Relaxed structures from a DFT study of these cases:
- a 2-atom Pt cluster on Si(111), with one CH3 on each top Si atom
- a single Pt adatom on Si(111), with one CH3 on each top Si atom
- a 3-atom Pt cluster on Si(111), with one CH3 on each top Si atom
- a 4-atom Pt cluster on Si(111), with one CH3 on each top Si atom
- a 5-atom Pt cluster on Si(111), with one CH3 on each top Si atom
- a 6-atom Pt cluster on Si(111), with one CH3 on each top Si atom

They can include metastable forms and reference structures, such as a clean host or a free molecule. Learned potentials proposed many of the starting structures, and made any amorphous part.

A slab (C9H36Pt4Si54, net moment 2 μB), relaxed in r2SCAN+rVV10 with the first 27 atoms held:
103
Lattice="11.531 0 0 -5.7655 9.9861 0 0 0 29.4" pbc="T T F"
H 1.919 1.111 2
H 5.762 1.111 2
H 9.606 1.111 2
H -0.003 4.44 2
H 3.841 4.44 2
H 7.684 4.44 2
H -1.925 7.769 2
H 1.919 7.769 2
H 5.762 7.769 2
Si 1.919 1.111 3.496
Si 5.762 1.111 3.496
Si 9.606 1.111 3.496
Si -0.003 4.44 3.496
Si 3.841 4.44 3.496
Si 7.684 4.44 3.496
Si -1.925 7.769 3.496
Si 1.919 7.769 3.496
Si 5.762 7.769 3.496
Si 3.841 0.002 4.28
Si 7.684 0.002 4.28
Si 11.528 0.002 4.28
Si 1.919 3.33 4.28
Si 5.762 3.33 4.28
Si 9.606 3.33 4.28
Si -0.003 6.659 4.28
Si 3.841 6.659 4.28
Si 7.684 6.659 4.28
Si 3.843 0.005 6.62
Si -1.922 3.334 6.627
Si 1.923 3.328 6.619
Si 5.754 3.328 6.616
Si -0.007 6.66 6.628
Si 3.838 6.668 6.637
Si 7.686 6.654 6.628
Si 1.932 9.981 6.637
Si 5.756 9.978 6.637
Si 0.004 2.219 7.394
Si 3.839 2.22 7.413
Si 7.678 2.226 7.384
Si -1.925 5.55 7.426
Si 1.915 5.545 7.399
Si 5.758 5.542 7.396
Si -3.838 8.877 7.396
Si -0.003 8.883 7.402
Si 3.844 8.874 7.485
Si 0.02 2.23 9.735
Si 7.661 2.238 9.72
Si 1.915 5.538 9.742
Si 5.762 5.539 9.737
Si -3.823 8.891 9.737
Si -0.016 8.892 9.746
Si 3.841 2.228 9.762
Si -1.925 5.553 9.783
Si 3.844 8.876 9.883
Si 9.6 1.169 10.493
Si 1.875 7.749 10.541
Si 5.82 7.75 10.532
Si 1.925 1.109 10.555
Si 5.764 1.12 10.554
Si -0.001 4.434 10.562
Si 3.836 4.447 10.554
Si 7.677 4.44 10.559
Si -1.918 7.777 10.57
C 9.534 1.477 12.377
C 1.635 7.536 12.421
C 6.113 7.463 12.387
C 1.946 1.044 12.453
C 5.774 1.171 12.455
C 0.003 4.353 12.472
C 3.764 4.402 12.454
C 7.623 4.426 12.469
H 6.99 6.832 12.498
C -1.864 7.816 12.48
H 9.776 2.515 12.581
H 0.635 7.155 12.612
H 8.523 1.232 12.719
H 2.684 0.316 12.795
H 10.383 0.792 12.756
H 6.074 2.16 12.805
H 0.386 3.392 12.819
H 2.763 4.11 12.776
H 6.602 4.558 12.83
H 2.389 6.816 12.777
H 5.229 6.924 12.789
H -1.216 8.619 12.835
H 6.462 0.446 12.899
H 0.984 0.737 12.874
H 4.78 0.969 12.856
H 2.21 2.008 12.887
H 7.999 3.492 12.881
H 4.466 3.673 12.86
H -1.006 4.47 12.872
H 0.622 5.132 12.916
H 8.225 5.234 12.89
H 3.981 5.368 12.917
H -1.468 6.878 12.877
H -2.847 7.97 12.923
H 6.34 8.466 12.908
H 1.683 8.607 12.878
Pt 9.811 0.38 14.419
Pt 5.348 8.16 14.442
Pt 2.553 8.277 14.409
Pt 3.964 8.877 16.418

A slab (C9H36Pt4Si54, net moment 2 μB), relaxed in r2SCAN+rVV10 with the first 27 atoms held:
103
Lattice="11.531 0 0 -5.7655 9.9861 0 0 0 29.4" pbc="T T F"
H 1.919 1.111 2
H 5.762 1.111 2
H 9.606 1.111 2
H -0.003 4.44 2
H 3.841 4.44 2
H 7.684 4.44 2
H -1.925 7.769 2
H 1.919 7.769 2
H 5.762 7.769 2
Si 1.919 1.111 3.496
Si 5.762 1.111 3.496
Si 9.606 1.111 3.496
Si -0.003 4.44 3.496
Si 3.841 4.44 3.496
Si 7.684 4.44 3.496
Si -1.925 7.769 3.496
Si 1.919 7.769 3.496
Si 5.762 7.769 3.496
Si 3.841 0.002 4.28
Si 7.684 0.002 4.28
Si 11.528 0.002 4.28
Si 1.919 3.33 4.28
Si 5.762 3.33 4.28
Si 9.606 3.33 4.28
Si -0.003 6.659 4.28
Si 3.841 6.659 4.28
Si 7.684 6.659 4.28
Si 3.837 0.002 6.623
Si 11.519 0.002 6.638
Si 1.927 3.327 6.617
Si 5.754 3.329 6.619
Si 9.602 3.334 6.628
Si -3.842 6.659 6.63
Si -0.004 6.654 6.628
Si 3.847 6.676 6.637
Si 1.924 9.982 6.638
Si 0.002 2.23 7.393
Si 3.84 2.217 7.415
Si 7.673 2.223 7.396
Si -1.924 5.549 7.429
Si 1.928 5.545 7.388
Si 5.765 5.545 7.398
Si -3.849 8.881 7.408
Si -0.009 8.876 7.399
Si 3.841 8.887 7.484
Si 0.009 2.233 9.732
Si 7.654 2.232 9.737
Si 1.925 5.529 9.726
Si 5.765 5.532 9.74
Si -0.026 8.887 9.742
Si 3.834 2.216 9.765
Si -1.923 5.546 9.786
Si -3.841 8.884 9.755
Si 3.842 8.887 9.882
Si 9.594 1.18 10.523
Si 1.877 7.743 10.504
Si 5.796 7.736 10.548
Si 1.907 1.113 10.559
Si 5.753 1.106 10.56
Si 0.014 4.443 10.562
Si 3.847 4.436 10.552
Si 7.68 4.436 10.569
Si -1.932 7.771 10.568
C 9.68 1.638 12.368
H 9.646 2.723 12.423
C 1.699 7.526 12.39
C 6.001 7.554 12.438
C 5.72 1.036 12.456
C 1.884 1.157 12.459
C 3.922 4.381 12.453
C 7.669 4.392 12.479
C 0.127 4.505 12.471
C -1.974 7.812 12.478
H 0.78 6.997 12.623
H 2.563 6.936 12.726
H 7.033 7.303 12.672
H 4.971 0.316 12.788
H 10.636 1.272 12.776
H 1.593 2.148 12.813
H 4.924 4.087 12.769
H 1.153 4.701 12.785
H 5.332 6.767 12.804
H -2.589 8.642 12.833
H 1.655 8.595 12.804
H 5.764 8.632 12.816
H 1.178 0.44 12.888
H 6.676 0.726 12.889
H 2.871 0.94 12.872
H 8.697 1.261 12.873
H 5.463 2.002 12.892
H 7.306 3.433 12.854
H -0.187 3.578 12.946
H 3.221 3.649 12.856
H 8.674 4.534 12.883
H 7.037 5.174 12.898
H -0.499 5.305 12.872
H 3.71 5.342 12.927
H -2.399 6.891 12.882
H -0.982 7.936 12.911
Pt 9.36 0.698 14.435
Pt 5.092 8.341 14.437
Pt 2.517 8.358 14.428
Pt 3.773 9.16 16.431

A slab (C9H36Pt4Si54), relaxed in r2SCAN+rVV10 with the first 27 atoms held:
103
Lattice="11.531 0 0 -5.7655 9.9861 0 0 0 29.4" pbc="T T F"
H 1.919 1.111 2
H 5.762 1.111 2
H 9.606 1.111 2
H -0.003 4.44 2
H 3.841 4.44 2
H 7.684 4.44 2
H -1.925 7.769 2
H 1.919 7.769 2
H 5.762 7.769 2
Si 1.919 1.111 3.496
Si 5.762 1.111 3.496
Si 9.606 1.111 3.496
Si -0.003 4.44 3.496
Si 3.841 4.44 3.496
Si 7.684 4.44 3.496
Si -1.925 7.769 3.496
Si 1.919 7.769 3.496
Si 5.762 7.769 3.496
Si 3.841 0.002 4.28
Si 7.684 0.002 4.28
Si 11.528 0.002 4.28
Si 1.919 3.33 4.28
Si 5.762 3.33 4.28
Si 9.606 3.33 4.28
Si -0.003 6.659 4.28
Si 3.841 6.659 4.28
Si 7.684 6.659 4.28
Si 3.84 0.011 6.634
Si 7.662 0.006 6.635
Si 1.925 3.332 6.598
Si 5.786 3.333 6.633
Si 9.592 3.33 6.63
Si -3.827 6.657 6.627
Si -0.005 6.675 6.648
Si 3.862 6.652 6.637
Si 5.746 9.966 6.615
Si 0.003 2.214 7.325
Si 3.846 2.25 7.388
Si -1.911 5.544 7.435
Si 1.932 5.542 7.394
Si 5.793 5.547 7.429
Si -3.852 8.88 7.393
Si 3.808 8.869 7.405
Si 7.687 2.212 7.468
Si -0.015 8.894 7.463
Si -0.031 2.145 9.629
Si 3.805 2.31 9.724
Si 1.743 5.282 9.708
Si -3.872 8.91 9.73
Si 3.836 8.863 9.741
Si 7.692 2.211 9.843
Si -1.93 5.579 9.785
Si 5.884 5.578 9.782
Si -0.049 8.976 9.82
Si 1.918 1.144 10.503
Si 9.662 1.078 10.519
Si 5.692 1.196 10.623
Si -0.105 4.22 10.648
Si 7.757 4.428 10.63
Si 5.752 7.795 10.565
Si 4.032 4.486 10.669
Si -2.056 7.806 10.711
Pt 0.106 6.756 10.781
Si 2.001 8.271 11.04
Pt 2.582 6.059 11.722
H 7.778 0.412 12.355
C 2.049 1.077 12.397
C 10.078 1.113 12.377
H -3.502 6.954 12.435
C 5.405 1.246 12.502
H -0.49 1.585 12.508
C -0.081 3.936 12.514
C 7.812 4.415 12.539
C -2.734 7.725 12.511
C 5.578 7.761 12.464
C 4.221 4.287 12.601
C 1.971 9.338 12.587
H 2.957 0.54 12.661
H 4.554 1.877 12.724
H 4.514 7.713 12.718
H 10.139 0.106 12.774
H 2.127 2.068 12.84
H 0.621 3.152 12.785
H 5.235 3.923 12.774
H -3.222 8.66 12.768
H 5.18 0.238 12.866
H 1.205 0.566 12.858
H 7.721 3.397 12.921
H -1.069 3.639 12.86
H -2.773 4.828 12.896
H 6.049 6.882 12.903
H 6.009 8.64 12.943
H 9.355 1.665 12.978
H 3.513 3.591 13.043
H 0.212 4.845 13.045
H 7.013 5.006 12.985
H 6.258 1.617 13.066
H 1.046 9.112 13.118
H 4.163 5.222 13.192
Pt -0.691 7.285 13.26
H 2.786 9.077 13.258
H -2.331 7.346 13.608
Pt 1.591 6.643 13.949

A slab (C9H36Pt4Si54, net moment 2 μB), relaxed in PBEsol with the first 27 atoms held:
103
Lattice="11.531 0 0 -5.7655 9.9861 0 0 0 29.4" pbc="T T F"
H 1.919 1.111 2
H 5.762 1.111 2
H 9.606 1.111 2
H -0.003 4.44 2
H 3.841 4.44 2
H 7.684 4.44 2
H -1.925 7.769 2
H 1.919 7.769 2
H 5.762 7.769 2
Si 1.919 1.111 3.496
Si 5.762 1.111 3.496
Si 9.606 1.111 3.496
Si -0.003 4.44 3.496
Si 3.841 4.44 3.496
Si 7.684 4.44 3.496
Si -1.925 7.769 3.496
Si 1.919 7.769 3.496
Si 5.762 7.769 3.496
Si 3.841 0.002 4.28
Si 7.684 0.002 4.28
Si 11.528 0.002 4.28
Si 1.919 3.33 4.28
Si 5.762 3.33 4.28
Si 9.606 3.33 4.28
Si -0.003 6.659 4.28
Si 3.841 6.659 4.28
Si 7.684 6.659 4.28
Si 3.842 0.006 6.619
Si -1.921 3.336 6.624
Si 1.924 3.333 6.617
Si 5.753 3.328 6.613
Si -0.008 6.663 6.626
Si 3.838 6.674 6.634
Si 7.684 6.656 6.624
Si 1.932 9.982 6.635
Si 5.755 9.981 6.635
Si 0.005 2.222 7.388
Si 3.838 2.221 7.409
Si 7.679 2.227 7.377
Si 5.756 5.543 7.387
Si -1.926 5.552 7.417
Si 1.916 5.551 7.395
Si -3.841 8.879 7.392
Si -0.003 8.886 7.399
Si 3.843 8.879 7.488
Si 0.023 2.237 9.727
Si 7.66 2.24 9.712
Si 1.915 5.545 9.737
Si 5.76 5.54 9.725
Si -3.826 8.895 9.733
Si -0.017 8.894 9.743
Si 3.84 2.231 9.756
Si -1.927 5.555 9.769
Si 3.843 8.882 9.884
Si 1.924 1.113 10.55
Si 5.764 1.124 10.548
Si 9.603 1.181 10.49
Si -0.002 4.443 10.549
Si 7.676 4.443 10.545
Si 3.834 4.451 10.546
Si 5.817 7.747 10.526
Si 1.874 7.754 10.545
Si -1.923 7.778 10.558
C 1.953 1.048 12.446
C 5.775 1.181 12.447
C 9.544 1.534 12.372
C 3.758 4.407 12.445
C 6.068 7.425 12.385
C 1.646 7.584 12.436
H 9.786 2.593 12.528
C 0.009 4.394 12.458
C 7.626 4.427 12.454
H 6.934 6.76 12.504
C -1.886 7.809 12.466
H 10.452 0.852 12.725
H 8.52 1.287 12.714
H 5.145 6.905 12.748
H 0.614 7.277 12.655
H 2.735 0.349 12.783
H 6.042 2.192 12.794
H 0.445 3.452 12.827
H 2.761 4.066 12.764
H 6.593 4.535 12.819
H 2.373 6.821 12.797
H -1.299 8.665 12.832
H 1.761 8.708 12.831
H 6.495 0.477 12.901
H 1.001 0.692 12.881
H 4.779 0.944 12.853
H 2.176 2.033 12.882
H 8.029 3.491 12.864
H 4.498 3.704 12.858
H -1.012 4.471 12.864
H 0.596 5.224 12.878
H 8.216 5.255 12.877
H 3.93 5.39 12.913
H -1.422 6.892 12.865
H -2.894 7.888 12.902
H 6.34 8.462 12.896
Pt 9.876 0.484 14.342
Pt 2.619 8.359 14.316
Pt 5.353 8.21 14.362
Pt 4.001 8.966 16.334

A slab (C9H36Pt4Si54, net moment 2 μB), relaxed in rev-vdW-DF2 with the first 27 atoms held:
103
Lattice="11.531 0 0 -5.7655 9.9861 0 0 0 29.4" pbc="T T F"
H 1.919 1.111 2
H 5.762 1.111 2
H 9.606 1.111 2
H -0.003 4.44 2
H 3.841 4.44 2
H 7.684 4.44 2
H -1.925 7.769 2
H 1.919 7.769 2
H 5.762 7.769 2
Si 1.919 1.111 3.496
Si 5.762 1.111 3.496
Si 9.606 1.111 3.496
Si -0.003 4.44 3.496
Si 3.841 4.44 3.496
Si 7.684 4.44 3.496
Si -1.925 7.769 3.496
Si 1.919 7.769 3.496
Si 5.762 7.769 3.496
Si 3.841 0.002 4.28
Si 7.684 0.002 4.28
Si 11.528 0.002 4.28
Si 1.919 3.33 4.28
Si 5.762 3.33 4.28
Si 9.606 3.33 4.28
Si -0.003 6.659 4.28
Si 3.841 6.659 4.28
Si 7.684 6.659 4.28
Si 3.842 0.007 6.63
Si -1.924 3.337 6.635
Si 1.922 3.333 6.628
Si 5.751 3.33 6.624
Si -0.01 6.662 6.637
Si 3.835 6.673 6.645
Si 7.683 6.657 6.636
Si 1.929 9.985 6.646
Si 5.755 9.982 6.646
Si 0.003 2.224 7.411
Si 3.837 2.221 7.43
Si 7.676 2.229 7.401
Si 5.755 5.546 7.411
Si -1.928 5.553 7.443
Si 1.913 5.55 7.418
Si -3.841 8.879 7.415
Si -0.004 8.885 7.422
Si 3.842 8.881 7.502
Si 7.658 2.241 9.745
Si 0.019 2.238 9.759
Si 3.838 2.23 9.786
Si 1.911 5.545 9.771
Si 5.756 5.543 9.759
Si -1.931 5.556 9.807
Si -3.827 8.895 9.765
Si -0.018 8.895 9.776
Si 3.841 8.885 9.906
Si 9.601 1.179 10.525
Si 1.921 1.114 10.585
Si 5.761 1.124 10.585
Si -0.005 4.442 10.593
Si 3.832 4.449 10.584
Si 7.669 4.445 10.588
Si -1.924 7.779 10.601
Si 1.876 7.756 10.58
Si 5.812 7.754 10.561
C 9.523 1.531 12.411
C 6.05 7.467 12.438
C 1.939 1.05 12.492
C 5.769 1.169 12.495
C 0.003 4.385 12.513
C 3.762 4.4 12.493
C 7.601 4.442 12.509
C 1.674 7.577 12.483
C -1.881 7.816 12.519
H 9.714 2.595 12.569
H 6.93 6.834 12.582
H 0.652 7.26 12.716
H 2.707 0.345 12.84
H 10.413 0.904 12.822
H 8.516 1.25 12.762
H 2.764 4.075 12.82
H 2.404 6.822 12.828
H 5.145 6.936 12.801
H 6.478 0.452 12.938
H 0.98 0.709 12.913
H 4.773 0.94 12.898
H 2.166 2.032 12.929
H 6.048 2.17 12.854
H 0.391 3.424 12.879
H 7.95 3.495 12.934
H 4.492 3.688 12.902
H -1.012 4.507 12.918
H 6.574 4.604 12.862
H 0.626 5.179 12.942
H 8.227 5.242 12.931
H -1.46 6.883 12.922
H 6.254 8.502 12.931
H -1.255 8.644 12.882
H 1.821 8.668 12.889
H 3.953 5.378 12.959
H -2.879 7.944 12.957
Pt 9.851 0.529 14.511
Pt 5.353 8.234 14.522
Pt 2.602 8.354 14.484
Pt 3.992 8.992 16.515

A slab (C9H36Pt5Si54, net moment 2 μB), relaxed in r2SCAN+rVV10 with the first 27 atoms held:
104
Lattice="11.531 0 0 -5.7655 9.9861 0 0 0 29.4" pbc="T T F"
H 1.919 1.111 2
H 5.762 1.111 2
H 9.606 1.111 2
H -0.003 4.44 2
H 3.841 4.44 2
H 7.684 4.44 2
H -1.925 7.769 2
H 1.919 7.769 2
H 5.762 7.769 2
Si 1.919 1.111 3.496
Si 5.762 1.111 3.496
Si 9.606 1.111 3.496
Si -0.003 4.44 3.496
Si 3.841 4.44 3.496
Si 7.684 4.44 3.496
Si -1.925 7.769 3.496
Si 1.919 7.769 3.496
Si 5.762 7.769 3.496
Si 3.841 0.002 4.28
Si 7.684 0.002 4.28
Si 11.528 0.002 4.28
Si 1.919 3.33 4.28
Si 5.762 3.33 4.28
Si 9.606 3.33 4.28
Si -0.003 6.659 4.28
Si 3.841 6.659 4.28
Si 7.684 6.659 4.28
Si 3.838 0.007 6.631
Si 7.68 0.007 6.631
Si 11.524 0.005 6.633
Si 1.914 3.333 6.635
Si 5.76 3.329 6.633
Si 9.602 3.332 6.635
Si -0.007 6.661 6.634
Si 3.837 6.66 6.633
Si 7.681 6.661 6.633
Si -0.01 2.224 7.432
Si 3.834 2.226 7.431
Si 7.68 2.225 7.433
Si 5.756 5.548 7.422
Si -1.931 5.552 7.429
Si 1.912 5.553 7.429
Si -3.849 8.884 7.421
Si -0.009 8.884 7.423
Si 3.832 8.883 7.421
Si -0.012 2.228 9.788
Si 3.833 2.233 9.787
Si 7.682 2.227 9.79
Si 5.757 5.55 9.772
Si -1.932 5.556 9.784
Si 1.912 5.557 9.784
Si -3.85 8.889 9.771
Si -0.009 8.892 9.774
Si 3.833 8.886 9.771
Si 5.756 7.773 10.543
Si 1.91 1.119 10.58
Si 5.752 1.122 10.582
Si 9.599 1.113 10.589
Si -0.012 4.449 10.585
Si 7.674 4.449 10.584
Si 3.833 4.453 10.587
Si -1.93 7.78 10.566
Si 1.908 7.781 10.568
C 5.75 7.773 12.431
C 1.897 1.116 12.49
C 5.742 1.115 12.488
C 9.597 1.101 12.497
C 7.66 4.445 12.492
C -0.019 4.451 12.492
C 3.824 4.454 12.493
C -1.925 7.779 12.473
C 1.891 7.785 12.477
H 6.388 6.987 12.843
H 4.746 7.617 12.834
H 6.118 8.72 12.831
H 2.489 0.282 12.878
H 6.382 0.322 12.879
H 10.21 0.285 12.888
H 0.879 1 12.869
H 4.733 0.956 12.872
H 8.584 0.973 12.885
H 2.31 2.045 12.888
H 9.989 2.041 12.89
H 6.105 2.066 12.88
H 0.566 3.617 12.885
H 4.443 3.644 12.887
H 8.276 3.635 12.887
H 2.812 4.317 12.877
H 6.645 4.323 12.875
H -1.036 4.362 12.879
H 0.41 5.376 12.882
H 4.21 5.394 12.896
H 8.044 5.391 12.888
H -1.304 6.969 12.861
H 2.511 6.967 12.86
H -2.939 7.642 12.86
H 0.879 7.661 12.864
H -1.54 8.722 12.866
H 2.299 8.719 12.869
Pt -3.519 6.615 15.31
Pt 3.426 7.069 15.263
Pt -3.904 9.015 15.31
Pt 5.273 8.621 15.801
Pt 5.669 6.249 15.862

A slab (C9H36Pt5Si54), relaxed in r2SCAN+rVV10 with the first 27 atoms held:
104
Lattice="11.531 0 0 -5.7655 9.9861 0 0 0 29.4" pbc="T T F"
H 1.919 1.111 2
H 5.762 1.111 2
H 9.606 1.111 2
H -0.003 4.44 2
H 3.841 4.44 2
H 7.684 4.44 2
H -1.925 7.769 2
H 1.919 7.769 2
H 5.762 7.769 2
Si 1.919 1.111 3.496
Si 5.762 1.111 3.496
Si 9.606 1.111 3.496
Si -0.003 4.44 3.496
Si 3.841 4.44 3.496
Si 7.684 4.44 3.496
Si -1.925 7.769 3.496
Si 1.919 7.769 3.496
Si 5.762 7.769 3.496
Si 3.841 0.002 4.28
Si 7.684 0.002 4.28
Si 11.528 0.002 4.28
Si 1.919 3.33 4.28
Si 5.762 3.33 4.28
Si 9.606 3.33 4.28
Si -0.003 6.659 4.28
Si 3.841 6.659 4.28
Si 7.684 6.659 4.28
Si 11.523 0.008 6.627
Si -1.925 3.335 6.628
Si 1.92 3.331 6.619
Si 5.766 3.334 6.632
Si -0.006 6.657 6.634
Si 3.838 6.663 6.633
Si 7.678 6.662 6.631
Si -1.921 9.98 6.636
Si 1.909 9.984 6.639
Si -0.002 2.229 7.414
Si 3.837 2.221 7.405
Si 7.688 2.222 7.421
Si 1.915 5.543 7.414
Si -1.934 5.554 7.426
Si 5.756 5.554 7.429
Si -3.857 8.885 7.418
Si 3.838 8.887 7.426
Si -0.009 8.867 7.461
Si 3.819 2.242 9.747
Si 0.01 2.244 9.762
Si 7.7 2.237 9.773
Si -1.935 5.541 9.778
Si 1.917 5.545 9.757
Si 5.757 5.556 9.78
Si -3.872 8.889 9.767
Si -0.002 8.864 9.833
Si 3.838 8.885 9.777
Si 5.75 1.141 10.5
Si 1.916 1.121 10.575
Si 9.63 1.128 10.562
Si 3.835 4.445 10.578
Si 7.67 4.447 10.596
Si -0.009 4.458 10.584
Si 1.944 7.744 10.587
Si -1.968 7.764 10.562
Si 5.749 7.773 10.59
C 5.723 1.201 12.419
H 6.442 0.263 12.495
C 1.905 1.184 12.475
C 9.795 1.201 12.485
C 3.845 4.395 12.481
C 7.638 4.423 12.498
C -0.073 4.489 12.482
C 2.111 7.557 12.455
C -2.217 7.767 12.461
C 5.742 7.775 12.495
H 2.788 6.732 12.675
H -3.185 7.348 12.723
H 4.703 1.068 12.767
H 8.739 1.532 12.814
H -1.011 1.965 12.758
H 6.161 2.123 12.79
H 2.075 2.205 12.819
H 4.372 3.512 12.845
H -1.072 4.231 12.841
H -2.183 8.812 12.805
H 10.107 0.221 12.854
H 2.679 0.562 12.925
H 0.949 0.849 12.878
H 8.217 3.598 12.919
H 0.632 3.784 12.926
H 6.616 4.317 12.866
H 2.832 4.37 12.885
H 4.342 5.273 12.897
H 8.043 5.344 12.917
H 0.167 5.481 12.871
H 6.267 6.905 12.891
H -1.371 7.129 12.893
H 1.152 7.348 12.938
H 4.725 7.749 12.887
H 2.495 8.462 12.935
H 6.231 8.666 12.893
Pt 0.659 9.87 14.183
Pt -1 8.035 14.486
Pt 8.605 1.057 14.552
Pt 0.744 8.375 16.187
Pt 7.373 0.664 16.635

A slab (C9H36Pt5Si54), relaxed in r2SCAN+rVV10 with the first 27 atoms held:
104
Lattice="11.531 0 0 -5.7655 9.9861 0 0 0 29.4" pbc="T T F"
H 1.919 1.111 2
H 5.762 1.111 2
H 9.606 1.111 2
H -0.003 4.44 2
H 3.841 4.44 2
H 7.684 4.44 2
H -1.925 7.769 2
H 1.919 7.769 2
H 5.762 7.769 2
Si 1.919 1.111 3.496
Si 5.762 1.111 3.496
Si 9.606 1.111 3.496
Si -0.003 4.44 3.496
Si 3.841 4.44 3.496
Si 7.684 4.44 3.496
Si -1.925 7.769 3.496
Si 1.919 7.769 3.496
Si 5.762 7.769 3.496
Si 3.841 0.002 4.28
Si 7.684 0.002 4.28
Si 11.528 0.002 4.28
Si 1.919 3.33 4.28
Si 5.762 3.33 4.28
Si 9.606 3.33 4.28
Si -0.003 6.659 4.28
Si 3.841 6.659 4.28
Si 7.684 6.659 4.28
Si 3.842 0.003 6.63
Si 7.68 0.006 6.634
Si 11.521 0.001 6.641
Si 1.919 3.33 6.63
Si 5.759 3.327 6.621
Si 9.606 3.332 6.634
Si -0.009 6.66 6.634
Si 3.832 6.669 6.636
Si 7.682 6.663 6.635
Si -0.002 2.224 7.426
Si 3.839 2.222 7.421
Si 7.676 2.228 7.42
Si 1.911 5.55 7.42
Si 5.752 5.545 7.398
Si -1.932 5.551 7.43
Si -3.846 8.888 7.426
Si -0.006 8.88 7.428
Si 3.825 8.887 7.452
Si 5.759 5.517 9.74
Si 0.003 2.227 9.779
Si 3.856 2.224 9.773
Si 7.678 2.23 9.767
Si -1.931 5.55 9.784
Si 1.909 5.539 9.772
Si -3.826 8.89 9.781
Si -0.014 8.883 9.782
Si 3.823 8.898 9.821
Si 5.77 7.747 10.468
Si 1.934 1.126 10.578
Si 5.769 1.114 10.59
Si 9.6 1.154 10.583
Si -0.013 4.442 10.59
Si 3.829 4.442 10.579
Si 7.673 4.445 10.583
Si -1.924 7.763 10.598
Si 1.893 7.752 10.577
C 5.746 7.614 12.371
C 5.768 1.12 12.492
C 1.992 1.24 12.501
C 9.56 1.353 12.458
C -0.038 4.447 12.495
C 3.774 4.402 12.483
C 7.594 4.502 12.485
C 1.754 7.638 12.493
C -1.907 7.768 12.502
H 4.833 7.085 12.634
H 5.768 8.76 12.586
H 9.736 2.396 12.718
H 2.655 2.047 12.809
H 2.754 4.212 12.823
H 6.559 4.511 12.828
H 6.622 7.11 12.768
H 0.712 7.507 12.783
H 2.132 8.674 12.847
H 2.413 0.231 12.864
H 6.462 0.38 12.898
H 4.777 0.895 12.891
H 8.605 1.047 12.89
H 0.978 1.442 12.87
H 6.074 2.095 12.877
H 0.495 3.589 12.908
H 4.412 3.611 12.879
H 8.088 3.643 12.939
H -1.062 4.41 12.869
H 0.427 5.348 12.896
H 4.095 5.337 12.943
H 8.075 5.404 12.866
H 2.353 6.797 12.858
H -1.421 6.871 12.891
H -2.91 7.819 12.932
H -1.366 8.635 12.886
H 10.33 0.753 12.965
Pt 5.17 8.874 14.263
Pt 1.61 0.074 14.544
Pt 2.74 8.42 14.54
Pt 4.026 9.518 16.355
Pt -5.046 8.937 16.542

A slab (C9H36Pt5Si54, net moment 2.3 μB), relaxed in r2SCAN+rVV10 with the first 27 atoms held:
104
Lattice="11.531 0 0 -5.7655 9.9861 0 0 0 29.4" pbc="T T F"
H 1.919 1.111 2
H 5.762 1.111 2
H 9.606 1.111 2
H -0.003 4.44 2
H 3.841 4.44 2
H 7.684 4.44 2
H -1.925 7.769 2
H 1.919 7.769 2
H 5.762 7.769 2
Si 1.919 1.111 3.496
Si 5.762 1.111 3.496
Si 9.606 1.111 3.496
Si -0.003 4.44 3.496
Si 3.841 4.44 3.496
Si 7.684 4.44 3.496
Si -1.925 7.769 3.496
Si 1.919 7.769 3.496
Si 5.762 7.769 3.496
Si 3.841 0.002 4.28
Si 7.684 0.002 4.28
Si 11.528 0.002 4.28
Si 1.919 3.33 4.28
Si 5.762 3.33 4.28
Si 9.606 3.33 4.28
Si -0.003 6.659 4.28
Si 3.841 6.659 4.28
Si 7.684 6.659 4.28
Si -0.002 0.003 6.626
Si 3.842 0.004 6.624
Si 7.685 0.003 6.624
Si 1.918 3.331 6.628
Si 5.763 3.327 6.626
Si 9.606 3.33 6.628
Si -0.003 6.659 6.627
Si 3.841 6.658 6.627
Si 7.684 6.659 6.627
Si -0.003 2.221 7.419
Si 3.84 2.222 7.419
Si 7.686 2.22 7.421
Si -1.925 5.548 7.418
Si 1.919 5.55 7.418
Si 5.763 5.544 7.411
Si -3.843 8.88 7.41
Si -0.002 8.88 7.409
Si 3.84 8.879 7.41
Si -0.003 2.22 9.769
Si 3.84 2.225 9.768
Si 7.689 2.219 9.771
Si -1.925 5.549 9.766
Si 1.92 5.55 9.766
Si 5.764 5.544 9.755
Si -3.843 8.88 9.753
Si -0.001 8.882 9.753
Si 3.844 8.877 9.754
Si -1.92 7.772 10.546
Si 1.919 7.773 10.548
Si 5.768 7.764 10.531
Si 1.92 1.109 10.56
Si 5.762 1.112 10.558
Si 9.61 1.103 10.567
Si -0.002 4.441 10.562
Si 3.844 4.444 10.565
Si 7.684 4.44 10.564
C -1.903 7.774 12.446
C 5.774 7.763 12.413
C 1.905 1.111 12.464
C 5.751 1.108 12.461
C 9.611 1.093 12.471
C -0.006 4.446 12.467
C 3.834 4.445 12.466
C 7.67 4.426 12.467
C 1.906 7.794 12.451
H 0.886 1.011 12.844
H 4.739 0.966 12.845
H 2.818 4.317 12.847
H 6.654 4.305 12.848
H -1.282 6.962 12.83
H 6.407 6.971 12.823
H 4.773 7.613 12.827
H 0.894 7.67 12.841
H -1.51 8.714 12.838
H 2.308 8.733 12.835
H 6.154 8.704 12.818
H 2.481 0.273 12.869
H 6.375 0.305 12.856
H 10.209 0.268 12.866
H 8.597 0.984 12.86
H 2.327 2.037 12.861
H 10.02 2.025 12.865
H 6.129 2.052 12.855
H 0.579 3.615 12.863
H 4.442 3.631 12.865
H 8.278 3.607 12.856
H -1.023 4.359 12.856
H 0.422 5.372 12.856
H 4.224 5.38 12.877
H 8.056 5.364 12.883
H 2.531 6.988 12.856
H -2.912 7.64 12.853
Pt -3.481 6.567 15.319
Pt 3.453 6.961 15.256
Pt -3.883 8.967 15.389
Pt 5.704 6.148 15.84
Pt 5.28 8.538 15.799
